Relaxed structures from a DFT study of these cases:
- the reaction Ru(tmm)(CO)3 → Ru(tmm)(CO)2* + CO (Ru(tmm)(CO)3 = tricarbonyl(trimethylenemethane)ruthenium) at a full inhibitor layer of butylphosphonic acid (bound by BuPO3H2 + OH* → PC4H10O3* + H2O; 0.7 per nm²) on methylated amorphous SiO2 (a model of SiOCH), with 2.8 Si-CH3 and 1.4 OH per nm²
- the reaction [C4H10O3P]* + Ru(tmm)(CO)3 → [C4H10O3P]Ru(tmm)(CO)2* + CO (Ru(tmm)(CO)3 = tricarbonyl(trimethylenemethane)ruthenium) at a full inhibitor layer of butylphosphonic acid (bound by BuPO3H2 + OH* → PC4H10O3* + H2O; 0.7 per nm²) on methylated amorphous SiO2 (a model of SiOCH), with 2.8 Si-CH3 and 1.4 OH per nm²
- tricarbonyl(trimethylenemethane)ruthenium adsorbed on a full inhibitor layer of butylphosphonic acid (bound by BuPO3H2 + OH* → PC4H10O3* + H2O; 0.7 per nm²) on methylated amorphous SiO2 (a model of SiOCH), with 2.8 Si-CH3 and 1.4 OH per nm²
- the reaction O-H* + Ru(tmm)(CO)3 → O-Ru(CO)3(tmm·H)* (Ru(tmm)(CO)3 = tricarbonyl(trimethylenemethane)ruthenium) at a full inhibitor layer of butylphosphonic acid (bound by BuPO3H2 + OH* → PC4H10O3* + H2O; 0.7 per nm²) on methylated amorphous SiO2 (a model of SiOCH), with 2.8 Si-CH3 and 1.4 OH per nm²

They can include metastable forms and reference structures, such as a clean host or a free molecule. Learned potentials proposed many of the starting structures, and made any amorphous part.

A slab (C15H35O61PRuSi29), relaxed in r2SCAN+rVV10 with the first 34 atoms held:
142
Lattice="12.0481 0 0 -0.1842 12.0409 0 0 0 27.5" pbc="T T F"
H 6.495 8.504 6
H 1.397 2.37 6.221
H 5.891 4.253 6.189
H 11.44 11.547 6.235
O 0.269 11.591 6.618
O 0.771 2.226 6.933
O 8.161 3.645 7.092
H 10.633 4.226 7.212
Si 6.606 3.958 7.436
Si 6.571 8.685 7.449
Si 0.771 0.764 7.654
O 7.192 10.182 7.743
H 2.94 4.14 7.884
Si 9.444 3.98 8.027
O 5.941 2.668 8.148
O 7.549 7.546 8.092
O 5.076 8.57 8.086
O 2.237 0.405 8.21
O 6.488 5.182 8.481
O 9.145 0.083 8.704
O 11.695 0.874 8.784
O 9.067 5.368 8.81
O 3.884 10.753 8.875
O 9.703 2.679 8.951
Si 7.654 6.183 8.968
Si 7.948 10.878 9
Si 3.326 0.06 9.347
Si 10.2 1.178 9.301
Si 4.285 9.267 9.312
O 8.806 9.659 9.647
O 2.968 8.441 9.835
O 6.863 11.426 10.101
O 5.329 9.28 10.562
O 2.308 11.819 10.685
Si 3.006 4.295 9.335
O 2.994 5.89 9.474
O 4.475 1.164 9.661
Si 5.364 2.517 9.668
O 4.378 3.746 9.989
O 1.798 3.595 10.166
O 7.309 6.464 10.516
Si 2.848 7.025 10.585
O 6.54 2.643 10.802
O 10.314 1.08 10.907
Si 9.213 9.485 11.212
O 1.409 6.796 11.305
O 10.693 10.021 11.475
O 11.729 3.229 11.571
O 4.142 7.027 11.577
Si 1.301 3.299 11.682
O 9.026 7.971 11.719
Si 7.09 11.465 11.715
Si 10.466 2.307 11.95
O 9.047 3.145 11.9
Si 7.682 7.094 11.948
Si 4.979 8.395 11.915
Si 7.571 2.419 12.036
Si 2.014 0.287 12.139
O 7.918 0.853 12.058
O 8.183 10.358 12.092
O 1.986 1.926 12.235
O 0.311 11.844 12.292
O 6.419 7.965 12.516
O 1.655 4.568 12.661
Si 1.132 6.115 12.758
Si 11.465 10.606 12.773
O 5.868 11.265 12.752
O 4.005 9.234 12.877
O 8.002 5.96 13.029
O 0.328 9.35 13.23
O 2.794 11.595 13.206
O 10.755 1.783 13.449
O 11.665 6.16 13.353
O 7.045 2.777 13.531
H 9.223 3.907 13.736
O 1.907 7.128 13.776
O 10.364 11.202 13.842
Si 3.364 10.274 13.95
Si 1.154 8.485 14.322
Si 5.95 11.263 14.418
Si 10.235 0.64 14.465
O 9.188 4.298 14.62
Si 8.492 5.778 14.571
H 8.252 10.34 14.651
O 8.702 0.978 14.776
H 6.991 9.134 14.844
O 6.16 0.756 14.922
Si 7.331 1.873 14.896
Si 11.27 6.547 14.924
O 2.329 9.425 14.865
O 9.676 6.846 14.956
O 4.528 10.707 14.964
H 4.404 3.045 15.091
H 2.791 3.745 15.092
C 7.268 10.165 15.075
O 0.856 11.635 15.136
H 2.755 1.235 15.42
H 6.227 5.421 15.435
O 0.015 7.947 15.358
C 3.524 3.222 15.713
C 7.086 6.027 15.726
H 6.781 7.075 15.701
H 11.37 4.271 15.817
O 10.99 0.746 15.923
H 0.865 5.13 16.02
H 4.209 7.849 15.975
C 11.826 5.226 16.073
C 2.956 1.916 16.249
H 3.658 6.117 16.24
H 7.323 10.266 16.16
P 0.048 11.941 16.326
H 0.949 2.678 16.424
C 7.269 2.761 16.496
H 3.815 3.89 16.531
H 6.376 3.378 16.59
C 3.715 7.131 16.617
H 11.576 9.849 16.573
H 8.148 3.373 16.675
H 7.35 5.787 16.757
H 3.699 1.418 16.882
C 1.675 2.147 17.048
H 11.569 5.474 17.105
O 11.546 10.664 17.098
H 7.213 1.994 17.273
H 3.397 9.646 17.432
C 2.695 7.598 17.504
C 1.028 0.867 17.597
H 1.89 2.81 17.893
H 1.778 0.217 18.06
H 2.122 5.592 18.102
C 2.922 8.897 18.055
O 6.936 8.786 18.318
H 0.277 1.09 18.36
C 2.205 6.621 18.428
C 5.957 8.221 18.504
Ru 4.315 7.281 18.771
H 2.25 9.259 18.824
C 5.071 5.535 18.925
O 5.493 4.472 18.985
H 1.513 6.934 19.201
C 4.151 7.643 20.643
O 4.012 7.866 21.757

A slab (C15H35O61PRuSi29), relaxed in r2SCAN+rVV10 with the first 34 atoms held:
142
Lattice="12.0481 0 0 -0.1842 12.0409 0 0 0 27.5" pbc="T T F"
H 6.495 8.504 6
H 1.397 2.37 6.221
H 5.891 4.253 6.189
H 11.44 11.547 6.235
O 0.269 11.591 6.618
O 0.771 2.226 6.933
O 8.161 3.645 7.092
H 10.633 4.226 7.212
Si 6.606 3.958 7.436
Si 6.571 8.685 7.449
Si 0.771 0.764 7.654
O 7.192 10.182 7.743
H 2.94 4.14 7.884
Si 9.444 3.98 8.027
O 5.941 2.668 8.148
O 7.549 7.546 8.092
O 5.076 8.57 8.086
O 2.237 0.405 8.21
O 6.488 5.182 8.481
O 9.145 0.083 8.704
O 11.695 0.874 8.784
O 9.067 5.368 8.81
O 3.884 10.753 8.875
O 9.703 2.679 8.951
Si 7.654 6.183 8.968
Si 7.948 10.878 9
Si 3.326 0.06 9.347
Si 10.2 1.178 9.301
Si 4.285 9.267 9.312
O 8.806 9.659 9.647
O 2.968 8.441 9.835
O 6.863 11.426 10.101
O 5.329 9.28 10.562
O 2.308 11.819 10.685
Si 3.007 4.297 9.333
O 3.004 5.892 9.471
O 4.476 1.163 9.662
Si 5.363 2.517 9.667
O 4.376 3.744 9.99
O 1.794 3.6 10.158
O 7.316 6.459 10.521
Si 2.85 7.025 10.583
O 6.539 2.644 10.801
O 10.315 1.082 10.906
Si 9.209 9.484 11.213
O 1.407 6.791 11.294
O 10.689 10.025 11.474
O 11.727 3.237 11.567
O 4.138 7.03 11.582
Si 1.3 3.304 11.675
O 9.022 7.971 11.726
Si 7.092 11.469 11.714
Si 10.465 2.315 11.943
O 9.045 3.151 11.892
Si 4.974 8.398 11.917
Si 7.571 2.422 12.033
Si 7.676 7.095 11.957
Si 2.011 0.293 12.136
O 7.921 0.857 12.054
O 8.184 10.361 12.094
O 1.983 1.93 12.226
O 0.308 11.849 12.298
O 6.416 7.974 12.515
O 1.663 4.569 12.654
Si 1.14 6.115 12.75
Si 11.461 10.61 12.771
O 5.871 11.272 12.753
O 3.992 9.258 12.853
O 7.986 5.973 13.055
O 0.323 9.357 13.232
O 2.781 11.607 13.214
O 10.749 1.79 13.442
O 11.677 6.151 13.353
O 7.047 2.777 13.529
H 9.246 3.915 13.71
O 1.908 7.137 13.76
O 10.37 11.207 13.85
Si 3.359 10.28 13.941
Si 1.155 8.487 14.314
Si 5.946 11.266 14.415
Si 10.234 0.648 14.459
O 9.215 4.292 14.6
Si 8.52 5.774 14.581
H 8.238 10.313 14.669
O 8.697 0.97 14.769
O 6.159 0.756 14.929
Si 7.332 1.872 14.891
Si 11.293 6.541 14.926
O 9.703 6.85 14.945
H 6.952 9.126 14.853
O 2.329 9.428 14.859
O 4.519 10.719 14.957
H 2.728 3.687 15.071
C 7.247 10.152 15.084
H 4.371 3.083 15.198
O 0.87 11.632 15.21
O 4.426 7.379 15.322
O 0.034 7.942 15.363
H 2.784 1.222 15.573
H 6.285 5.474 15.567
C 3.454 3.256 15.764
H 11.408 4.264 15.807
C 7.199 6.007 15.827
O 10.986 0.778 15.915
H 6.967 7.071 15.896
H 0.883 5.142 16.066
C 11.842 5.225 16.082
H 7.296 10.255 16.171
C 2.926 1.96 16.366
H 0.901 2.683 16.442
C 4.232 7.558 16.434
P 0.021 11.964 16.364
C 7.281 2.752 16.497
H 3.664 4.004 16.536
H 6.393 3.376 16.597
H 11.522 9.883 16.585
H 8.167 3.355 16.674
H 7.533 5.68 16.812
H 3.666 1.533 17.053
C 1.608 2.179 17.108
H 11.551 5.458 17.109
O 11.467 10.694 17.115
H 2.506 10.029 17.162
H 7.225 1.977 17.266
H 4.906 10.403 17.391
C 0.96 0.897 17.654
H 1.77 2.867 17.944
H 1.699 0.256 18.144
C 2.504 9.574 18.144
Ru 3.966 7.875 18.305
H 0.184 1.123 18.39
C 4.877 9.929 18.364
C 2.69 6.486 18.598
H 1.534 9.358 18.576
O 1.91 5.671 18.799
C 5.495 6.897 18.896
C 3.612 9.8 19.018
H 5.773 9.992 18.97
O 6.414 6.336 19.287
C 3.618 9.009 20.209
H 2.673 8.782 20.688
H 4.483 9.051 20.859

A slab (C15H35O61PRuSi29), relaxed in r2SCAN+rVV10 with the first 34 atoms held:
142
Lattice="12.0481 0 0 -0.1842 12.0409 0 0 0 27.5" pbc="T T F"
H 6.495 8.504 6
H 1.397 2.37 6.221
H 5.891 4.253 6.189
H 11.44 11.547 6.235
O 0.269 11.591 6.618
O 0.771 2.226 6.933
O 8.161 3.645 7.092
H 10.633 4.226 7.212
Si 6.606 3.958 7.436
Si 6.571 8.685 7.449
Si 0.771 0.764 7.654
O 7.192 10.182 7.743
H 2.94 4.14 7.884
Si 9.444 3.98 8.027
O 5.941 2.668 8.148
O 7.549 7.546 8.092
O 5.076 8.57 8.086
O 2.237 0.405 8.21
O 6.488 5.182 8.481
O 9.145 0.083 8.704
O 11.695 0.874 8.784
O 9.067 5.368 8.81
O 3.884 10.753 8.875
O 9.703 2.679 8.951
Si 7.654 6.183 8.968
Si 7.948 10.878 9
Si 3.326 0.06 9.347
Si 10.2 1.178 9.301
Si 4.285 9.267 9.312
O 8.806 9.659 9.647
O 2.968 8.441 9.835
O 6.863 11.426 10.101
O 5.329 9.28 10.562
O 2.308 11.819 10.685
Si 3.012 4.299 9.33
O 3.013 5.893 9.466
O 4.475 1.163 9.662
Si 5.365 2.516 9.668
O 4.379 3.744 9.991
O 1.798 3.6 10.151
O 7.313 6.462 10.519
Si 2.85 7.023 10.58
O 6.54 2.642 10.802
O 10.323 1.086 10.905
Si 9.205 9.486 11.215
O 1.406 6.78 11.285
O 10.679 10.04 11.488
O 11.732 3.247 11.558
O 4.135 7.031 11.583
Si 1.305 3.308 11.668
O 9.02 7.972 11.724
Si 7.091 11.469 11.714
Si 10.471 2.322 11.936
O 9.048 3.153 11.888
Si 4.97 8.4 11.917
O 7.928 0.855 12.047
Si 7.576 2.419 12.03
Si 7.674 7.096 11.955
Si 2.014 0.295 12.136
O 8.178 10.358 12.099
O 1.982 1.931 12.22
O 0.316 11.847 12.323
O 6.412 7.973 12.514
O 1.684 4.565 12.649
Si 1.152 6.11 12.747
Si 11.457 10.611 12.785
O 5.869 11.276 12.751
O 3.989 9.26 12.856
O 7.982 5.968 13.047
O 0.31 9.353 13.241
O 2.776 11.615 13.224
O 10.764 1.799 13.432
O 11.693 6.117 13.358
O 7.054 2.765 13.53
H 9.238 3.912 13.702
O 1.924 7.149 13.738
Si 3.355 10.284 13.944
O 10.413 11.224 13.894
Si 1.147 8.479 14.315
Si 5.952 11.254 14.415
Si 10.264 0.67 14.472
O 9.203 4.286 14.594
Si 8.515 5.771 14.574
H 8.251 10.324 14.721
O 8.718 0.964 14.764
H 4.479 3.105 14.839
H 6.979 9.109 14.775
O 6.187 0.741 14.933
Si 7.353 1.861 14.89
Si 11.295 6.518 14.925
O 9.705 6.837 14.931
O 2.305 9.449 14.854
H 2.765 3.395 15.018
O 4.52 10.718 14.954
C 7.243 10.125 15.074
O 0.055 7.892 15.356
H 6.272 5.474 15.538
O 4.388 7.45 15.471
O 1.004 11.769 15.511
C 3.679 3.183 15.579
H 3.358 1.06 15.75
C 7.178 6.018 15.804
H 6.936 7.081 15.844
O 10.999 0.896 15.915
H 11.347 4.255 15.873
H 1.029 2.745 16.097
H 0.851 5.099 16.086
C 11.812 5.211 16.108
H 3.886 4.053 16.213
H 7.233 10.172 16.167
C 3.567 1.908 16.407
P 0.391 0.519 16.461
C 7.308 2.752 16.491
C 4.056 7.674 16.541
H 6.429 3.39 16.582
H 8.201 3.346 16.661
H 7.497 5.714 16.803
H 4.531 1.695 16.876
C 1.073 2.088 16.967
H 1.577 9.543 17.032
H 11.536 5.491 17.127
H 7.244 1.987 17.269
H 3.721 10.674 17.273
C 2.507 1.987 17.504
H 0.391 2.507 17.711
O -0.13 11.803 17.821
H 0.365 10.974 17.899
C 1.661 9.177 18.048
H 2.698 2.865 18.128
H 2.591 1.118 18.165
C 3.789 10.283 18.281
Ru 3.574 8.044 18.36
H 0.795 8.678 18.47
C 2.764 6.352 18.714
O 2.23 5.363 18.934
C 2.608 9.801 18.925
H 4.596 10.663 18.896
C 5.308 7.638 19.044
O 6.348 7.425 19.473
C 2.812 9.131 20.171
H 1.968 8.65 20.649
H 3.596 9.484 20.829

A slab (C15H35O61PRuSi29), relaxed in r2SCAN+rVV10 with the first 34 atoms held:
142
Lattice="12.0481 0 0 -0.1842 12.0409 0 0 0 27.5" pbc="T T F"
H 6.495 8.504 6
H 1.397 2.37 6.221
H 5.891 4.253 6.189
H 11.44 11.547 6.235
O 0.269 11.591 6.618
O 0.771 2.226 6.933
O 8.161 3.645 7.092
H 10.633 4.226 7.212
Si 6.606 3.958 7.436
Si 6.571 8.685 7.449
Si 0.771 0.764 7.654
O 7.192 10.182 7.743
H 2.94 4.14 7.884
Si 9.444 3.98 8.027
O 5.941 2.668 8.148
O 7.549 7.546 8.092
O 5.076 8.57 8.086
O 2.237 0.405 8.21
O 6.488 5.182 8.481
O 9.145 0.083 8.704
O 11.695 0.874 8.784
O 9.067 5.368 8.81
O 3.884 10.753 8.875
O 9.703 2.679 8.951
Si 7.654 6.183 8.968
Si 7.948 10.878 9
Si 3.326 0.06 9.347
Si 10.2 1.178 9.301
Si 4.285 9.267 9.312
O 8.806 9.659 9.647
O 2.968 8.441 9.835
O 6.863 11.426 10.101
O 5.329 9.28 10.562
O 2.308 11.819 10.685
Si 3.023 4.29 9.319
O 3.063 5.888 9.432
O 4.48 1.156 9.658
Si 5.364 2.511 9.661
O 4.378 3.733 9.997
O 1.797 3.592 10.117
O 7.335 6.373 10.549
Si 2.875 7.01 10.542
O 6.546 2.642 10.772
O 10.358 1.101 10.905
O 1.414 6.758 11.206
Si 9.186 9.474 11.208
O 10.668 9.999 11.501
Si 1.342 3.288 11.646
O 11.77 3.268 11.577
O 4.141 7.029 11.57
O 9.027 7.944 11.635
O 9.068 3.198 11.717
Si 7.095 11.496 11.727
Si 10.469 2.379 11.904
Si 5.007 8.376 11.917
O 7.939 0.886 12.034
Si 7.63 2.47 11.959
Si 7.731 7.029 11.972
Si 1.978 0.269 12.131
O 8.158 10.349 12.098
O 1.995 1.899 12.174
O 0.288 11.799 12.316
O 6.445 7.919 12.493
O 1.804 4.557 12.587
Si 1.201 6.075 12.659
Si 11.4 10.598 12.803
O 5.89 11.329 12.81
O 4.08 9.187 12.97
O 8.144 6.048 13.178
O 2.702 11.486 13.177
O 11.748 5.995 13.26
O 10.67 1.869 13.42
O 0.173 9.338 13.409
O 7.158 2.882 13.453
O 1.933 7.165 13.644
O 10.35 11.266 13.862
H 5.424 6.251 14.024
H 10.014 8.306 13.988
Si 3.329 10.232 13.956
H 8.396 8.959 14.091
H 3.889 5.397 14.209
Si 1.076 8.376 14.349
Si 10.208 0.712 14.436
Si 5.836 11.459 14.47
C 9.104 8.308 14.588
H 5.397 4.616 14.693
C 4.871 5.568 14.661
Si 8.56 6.544 14.718
O 8.66 0.975 14.767
Si 7.361 1.985 14.813
O 6.075 0.99 14.875
Si 11.532 6.062 14.906
O 2.224 9.424 14.887
O 1.365 1.112 14.972
O 4.404 10.86 14.968
O 9.968 5.799 15.186
H 8.082 10.653 15.238
H 0.243 3.781 15.388
O 0.069 7.574 15.35
H 4.94 8.157 15.384
H 6.808 9.439 15.424
C 7.036 10.504 15.467
H 1.553 4.937 15.639
H 9.363 8.741 15.554
O 7.376 6.16 15.694
C 0.48 4.777 15.771
O 11.017 0.87 15.86
C 4.626 6.137 16.017
H 1.199 10.729 15.975
P 0.528 0.677 16.101
H 8.449 3.632 16.217
C 4.697 7.537 16.238
C 7.538 3.034 16.296
H 6.713 3.733 16.416
O 0.46 11.163 16.436
H 6.863 10.834 16.497
H 0.269 4.799 16.843
H 4.638 4.204 16.941
H 3.19 0.165 16.994
H 2.579 2.57 16.96
H 4.06 8.011 16.977
C 4.534 5.269 17.116
H 5.022 1.796 17.244
H 7.607 2.403 17.185
Ru 6.392 6.647 17.442
C 0.819 1.55 17.643
H 0.184 2.438 17.623
C 7.564 8.127 17.715
C 2.29 1.944 17.81
C 3.248 0.762 17.91
H 3.944 5.531 17.986
O 8.26 8.981 18.012
C 4.688 1.212 18.103
H 5.364 0.36 18.197
C 7.491 5.425 18.447
H 0.473 0.919 18.467
H 2.938 0.11 18.734
H 2.382 2.562 18.71
H 4.798 1.827 19.001
C 5.465 7.137 18.985
O 8.114 4.728 19.097
O 4.905 7.459 19.931

A slab (C15H35O61PRuSi29), relaxed in r2SCAN+rVV10 with the first 34 atoms held:
142
Lattice="12.0481 0 0 -0.1842 12.0409 0 0 0 27.5" pbc="T T F"
H 6.495 8.504 6
H 1.397 2.37 6.221
H 5.891 4.253 6.189
H 11.44 11.547 6.235
O 0.269 11.591 6.618
O 0.771 2.226 6.933
O 8.161 3.645 7.092
H 10.633 4.226 7.212
Si 6.606 3.958 7.436
Si 6.571 8.685 7.449
Si 0.771 0.764 7.654
O 7.192 10.182 7.743
H 2.94 4.14 7.884
Si 9.444 3.98 8.027
O 5.941 2.668 8.148
O 7.549 7.546 8.092
O 5.076 8.57 8.086
O 2.237 0.405 8.21
O 6.488 5.182 8.481
O 9.145 0.083 8.704
O 11.695 0.874 8.784
O 9.067 5.368 8.81
O 3.884 10.753 8.875
O 9.703 2.679 8.951
Si 7.654 6.183 8.968
Si 7.948 10.878 9
Si 3.326 0.06 9.347
Si 10.2 1.178 9.301
Si 4.285 9.267 9.312
O 8.806 9.659 9.647
O 2.968 8.441 9.835
O 6.863 11.426 10.101
O 5.329 9.28 10.562
O 2.308 11.819 10.685
Si 3.026 4.292 9.32
O 3.065 5.89 9.437
O 4.479 1.156 9.657
Si 5.363 2.509 9.658
O 4.381 3.733 9.997
O 1.801 3.596 10.12
Si 2.871 7.011 10.547
O 7.334 6.358 10.555
O 6.553 2.631 10.759
O 10.364 1.105 10.904
O 1.409 6.757 11.209
Si 9.186 9.471 11.206
O 10.667 9.993 11.515
Si 1.344 3.293 11.648
O 11.772 3.275 11.572
O 4.134 7.033 11.579
O 9.022 7.937 11.612
O 9.068 3.202 11.715
Si 7.1 11.499 11.725
Si 10.471 2.385 11.901
Si 7.635 2.462 11.946
Si 5.006 8.377 11.918
O 7.962 0.881 12.023
Si 7.725 7.031 11.973
Si 1.981 0.273 12.132
O 8.153 10.344 12.096
O 1.997 1.903 12.174
O 0.289 11.808 12.312
O 6.444 7.923 12.49
O 1.797 4.56 12.594
Si 1.199 6.078 12.666
Si 11.404 10.608 12.807
O 5.896 11.354 12.811
O 4.088 9.2 12.968
O 8.148 6.091 13.213
O 2.701 11.492 13.185
O 11.749 6.004 13.284
O 10.674 1.883 13.42
O 7.138 2.864 13.432
O 0.197 9.363 13.418
O 1.933 7.177 13.638
H 10.122 8.307 13.845
O 10.355 11.283 13.864
H 8.55 9.062 14.005
Si 3.341 10.24 13.959
Si 10.215 0.728 14.439
Si 1.093 8.391 14.355
C 9.245 8.385 14.486
Si 5.854 11.458 14.473
Si 8.605 6.667 14.71
H 5.158 7.025 14.69
O 8.668 0.993 14.777
Si 7.364 1.999 14.807
O 6.1 0.979 14.915
Si 11.537 6.086 14.931
O 2.25 9.424 14.898
O 1.375 1.138 14.979
H 5.151 5.292 15.041
O 4.418 10.866 14.97
H 3.643 6.223 15.103
O 9.966 5.868 15.227
H 8.099 10.66 15.24
C 4.717 6.252 15.314
H 6.867 9.389 15.286
H 0.159 3.79 15.431
O 0.096 7.591 15.367
H 9.573 8.832 15.425
C 7.053 10.454 15.426
H 1.523 4.884 15.647
O 7.401 6.458 15.721
C 0.447 4.778 15.8
O 11.027 0.886 15.862
H 1.22 10.75 15.981
P 0.538 0.695 16.104
H 8.557 3.587 16.149
C 7.557 3.148 16.211
H 6.856 3.979 16.158
H 4.985 8.678 16.438
O 0.471 11.179 16.43
H 6.841 10.692 16.473
C 4.865 6.559 16.767
H 0.253 4.821 16.875
H 3.224 0.246 16.952
H 2.556 2.633 16.988
H 5 1.941 17.246
H 7.463 2.641 17.172
C 5.004 7.9 17.19
H 5.108 4.5 17.321
H 0.169 2.434 17.649
C 0.821 1.558 17.654
C 5.074 5.517 17.692
Ru 6.969 6.84 17.705
C 2.284 1.979 17.822
C 8.129 8.36 17.773
C 3.271 0.819 17.884
O 8.802 9.264 17.948
H 5.405 0.472 18.124
C 4.7 1.305 18.081
C 8.32 5.576 18.217
H 4.642 8.201 18.167
H 0.49 0.911 18.471
O 9.137 4.867 18.579
H 2.986 0.136 18.692
H 2.369 2.576 18.737
H 4.731 5.617 18.715
H 4.8 1.881 19.005
C 6.528 7.138 19.494
O 6.271 7.324 20.595

A slab (C15H35O61PRuSi29), relaxed in r2SCAN+rVV10 with the first 34 atoms held:
142
Lattice="12.0481 0 0 -0.1842 12.0409 0 0 0 27.5" pbc="T T F"
H 6.495 8.504 6
H 1.397 2.37 6.221
H 5.891 4.253 6.189
H 11.44 11.547 6.235
O 0.269 11.591 6.618
O 0.771 2.226 6.933
O 8.161 3.645 7.092
H 10.633 4.226 7.212
Si 6.606 3.958 7.436
Si 6.571 8.685 7.449
Si 0.771 0.764 7.654
O 7.192 10.182 7.743
H 2.94 4.14 7.884
Si 9.444 3.98 8.027
O 5.941 2.668 8.148
O 7.549 7.546 8.092
O 5.076 8.57 8.086
O 2.237 0.405 8.21
O 6.488 5.182 8.481
O 9.145 0.083 8.704
O 11.695 0.874 8.784
O 9.067 5.368 8.81
O 3.884 10.753 8.875
O 9.703 2.679 8.951
Si 7.654 6.183 8.968
Si 7.948 10.878 9
Si 3.326 0.06 9.347
Si 10.2 1.178 9.301
Si 4.285 9.267 9.312
O 8.806 9.659 9.647
O 2.968 8.441 9.835
O 6.863 11.426 10.101
O 5.329 9.28 10.562
O 2.308 11.819 10.685
Si 3.008 4.3 9.333
O 3.002 5.893 9.482
O 4.473 1.165 9.662
Si 5.36 2.519 9.665
O 4.378 3.748 9.987
O 1.8 3.589 10.151
O 7.305 6.479 10.507
Si 2.845 7.028 10.591
O 6.534 2.646 10.796
O 10.309 1.082 10.906
Si 9.224 9.497 11.211
O 1.402 6.796 11.299
O 11.728 3.235 11.534
O 10.698 10.042 11.497
O 4.134 7.041 11.592
Si 1.3 3.297 11.667
O 9.033 7.983 11.721
Si 7.087 11.475 11.714
Si 10.456 2.331 11.923
O 9.031 3.159 11.878
Si 7.694 7.096 11.938
Si 4.991 8.397 11.919
Si 7.559 2.43 12.031
O 7.909 0.864 12.055
O 8.187 10.373 12.079
Si 2.029 0.28 12.15
O 1.992 1.922 12.217
O 0.329 11.848 12.354
O 6.433 7.964 12.516
O 1.649 4.566 12.643
Si 1.119 6.113 12.752
Si 11.455 10.619 12.813
O 5.872 11.269 12.766
O 4.049 9.258 12.895
O 8.024 5.935 12.982
O 11.648 6.132 13.34
O 0.311 9.361 13.27
O 2.788 11.588 13.255
O 10.741 1.83 13.424
O 7.014 2.78 13.521
H 9.245 3.888 13.745
O 1.885 7.13 13.768
O 10.344 11.251 13.848
Si 3.374 10.254 13.98
H 7.828 9.65 14.175
Si 10.224 0.695 14.446
Si 1.131 8.478 14.353
Si 5.985 11.252 14.427
H 3.961 2.943 14.476
Si 8.471 5.761 14.539
O 9.158 4.279 14.624
O 8.686 1.014 14.761
O 6.162 0.742 14.933
H 1.783 1.77 14.871
Si 7.308 1.892 14.893
Si 11.247 6.522 14.911
O 9.65 6.831 14.932
O 2.358 9.376 14.87
C 7.328 10.129 15.011
O 4.557 10.682 15.019
H 2.782 4.062 15.157
H 6.198 5.352 15.316
C 3.358 3.156 15.362
H 6.65 7.047 15.438
O 0.004 7.893 15.363
O 0.695 11.335 15.448
C 7.005 6.027 15.607
H 6.877 9.354 15.631
H 8.081 10.646 15.602
C 2.452 1.985 15.71
H 11.41 4.219 15.725
H 3.052 1.079 15.839
O 11.005 0.908 15.87
H 0.804 5.174 16.141
C 11.763 5.191 16.065
H 4.034 3.372 16.193
C 7.232 2.776 16.494
P -0.109 12.005 16.482
H 6.32 3.365 16.595
H 0.841 2.973 16.735
H 8.096 3.412 16.666
H 7.204 5.904 16.671
C 1.624 2.251 16.967
H 11.37 5.369 17.069
H 6.016 8.17 17.249
H 7.201 2.004 17.267
H 11.408 10.122 17.407
O 11.064 11.026 17.381
Ru 4.477 10.585 17.54
C 0.978 1.017 17.607
C 2.684 10.02 17.58
H 7.386 10.289 17.561
H 2.26 2.716 17.724
C 4.484 0.402 17.789
O 1.641 9.604 17.849
C 9.901 8.211 17.98
C 5.335 8.551 17.999
H 1.737 0.37 18.057
O 8.996 7.546 18.051
O 4.484 1.496 18.155
C 6.631 10.602 18.267
H 0.291 1.308 18.407
H 4.618 7.839 18.388
C 5.763 9.625 18.834
H 6.876 11.473 18.864
C 4.703 10.199 19.626
H 3.944 9.541 20.032
H 4.922 11.077 20.223
